Relaxed structures from a DFT study of the reaction C4H9S* → C4H8 + S* + H* at a full inhibitor layer of butanethiol (bound by BuSH + OH* → C4H9S* + H2O; 4.1 per nm²) on amorphous WO3 with 4.1 OH per nm² (a model of tungsten's native oxide)

They can include metastable forms and reference structures, such as a clean host or a free molecule. Learned potentials proposed many of the starting structures, and made any amorphous part.

A slab (C20H46O69S6W24), relaxed in r2SCAN+rVV10 with the first 41 atoms held:
165
Lattice="13 0 0 -6.5 11.2583 0 0 0 32.5" pbc="T T F"
O 9.265 6.312 6
O 4.03 7.802 6.834
O 5.083 1.396 6.901
O 6.802 7.093 6.996
W 8.525 6.497 7.505
O 9.619 2.319 7.848
W 5.19 7.299 7.954
O -4.59 11.031 8.09
O 8.461 4.839 8.161
O -3.351 7.589 8.39
W 5.209 1.922 8.495
O -0.436 8.037 8.541
O 4.078 3.421 8.591
O 6.772 2.964 8.651
O 0 2.267 8.779
O 4.562 5.848 8.786
O 1.914 5.646 9.039
W 8.707 3.062 9.056
O 5.324 8.605 9.173
O 6.236 0.538 9.312
O -2.498 9.727 9.434
O 3.776 1.086 9.534
O 7.17 6.813 9.628
W -1.751 8.041 9.59
W 3.143 4.679 9.686
W -3.952 10.958 9.659
O -5.116 9.355 10.006
O -2.032 6.262 10.066
O 8.383 1.628 10.191
O 9.856 3.882 10.182
O 2.038 3.284 10.321
W 0.402 2.379 10.408
O 1.269 0.734 10.642
W 6.707 8.163 10.662
O -0.513 4.042 10.75
W 7.045 0.512 11.014
O 11.819 1.503 11.228
O 2.555 7.682 11.188
O 1.342 10.29 11.179
O 3.686 5.254 11.291
O -0.996 8.367 11.286
O 5.666 9.841 11.215
W -1.915 4.951 11.451
O 5.241 7.33 11.64
O 5.391 0.177 11.775
O -3.486 10.375 11.77
O 9.212 5.686 11.958
O 7.7 7.879 12.211
W 5.155 11.211 12.181
W 3.566 7.033 12.39
O 7.205 1.796 12.473
O -1.028 6.13 12.489
O 3.192 1.658 12.569
O 3.488 10.964 12.66
O 0.468 2.563 12.811
O 10.697 3.743 12.774
W 3.866 0.144 12.932
O -2.799 7.773 13.217
W -0.76 8.193 13.201
W 8.758 6.751 13.307
O 0.997 8.725 13.379
O 2.194 6.083 13.504
O 3.579 8.441 13.593
O 6.164 11.052 13.609
O -1.356 9.743 13.714
O 4.506 5.664 13.88
O 7.16 5.892 13.942
O 7.868 0.074 14.143
O 5.234 1.107 14.226
O 2.297 3.5 14.189
W 6.843 1.852 14.338
W 2.365 9.848 14.271
O 8.871 2.682 14.47
W 0.508 2.885 14.53
O 9.652 5.425 14.517
O -3.705 10.85 14.497
O 11.468 1.951 14.7
O 6.352 3.528 14.698
W 10.271 3.707 14.705
O -0.721 4.217 14.807
W 2.948 5.086 14.904
O 8.312 8.103 14.931
O 3.959 10.687 15.168
W 6.028 5.494 15.35
S -0.862 7.155 15.294
O 0.717 1.308 15.446
W -4.671 9.747 15.581
W 11.9 0.377 15.671
O 5.457 7.263 15.678
O 1.95 9.403 15.852
O 4.399 4.63 16.017
O 6.595 10.125 16.069
H -1.794 9.166 16.211
H -0.033 9.235 16.218
S 2.284 6.805 16.271
H 5.828 7.808 16.377
C -0.888 8.603 16.428
S 7.353 1.204 16.568
H 2.985 1.989 16.577
S 1.5 3.892 16.773
S 10.032 3.532 17.001
H 5.739 2.92 17.118
S 7.324 5.361 17.052
O -3.832 9.649 17.062
H -1.054 4.976 17.243
O 11.54 0.827 17.274
C 2.621 2.601 17.407
C 6.132 2.048 17.636
H 5.313 1.336 17.769
H 3.475 3.144 17.819
C -1.88 4.684 17.892
H 3.936 6.133 17.881
C -0.868 8.139 17.871
H 1.132 1.178 18.039
C 2.956 6.609 17.956
H -0.062 7.409 18.014
H 3.697 8.632 17.986
H -2.495 5.568 18.088
H -1.806 7.632 18.114
H 3.459 0.244 18.419
C 1.946 1.762 18.479
H 2.291 5.951 18.519
H 2.051 8.471 18.536
H 0.254 9.849 18.525
C 3.035 7.994 18.581
H -1.482 10.032 18.675
H 7.581 3.112 18.807
C -0.661 9.32 18.813
H -0.827 3.14 18.943
C 6.737 2.437 18.978
C 2.936 0.834 19.176
H 1.483 2.424 19.219
C -1.392 4.047 19.182
H 7.914 0.664 19.277
H 0.33 5.307 19.369
H 5.979 3.017 19.521
H -4.973 10.521 19.644
H 3.695 1.435 19.691
C 7.183 1.26 19.833
H 10.748 3.73 19.783
H 6.323 0.607 20.015
C -0.526 5.011 19.985
C 3.512 7.952 20.027
H 4.517 7.518 20.072
H 4.156 10.022 20.089
H -1.092 5.926 20.185
C -4.243 11.15 20.159
C -0.585 8.889 20.271
H 0.235 8.183 20.428
H 2.863 7.283 20.604
H -1.509 8.396 20.582
H 2.504 9.765 20.644
H -3.518 10.492 20.643
C 3.512 9.342 20.651
H 1.732 0.447 20.939
H -0.423 9.741 20.935
H 8.67 2.329 20.987
H 0.55 3.506 21.118
C 7.789 1.705 21.156
C -0.041 4.407 21.295
H 7.075 2.292 21.74
H 3.861 9.32 21.684
H 8.098 0.853 21.764
H -0.883 4.126 21.932
H 0.58 5.11 21.853
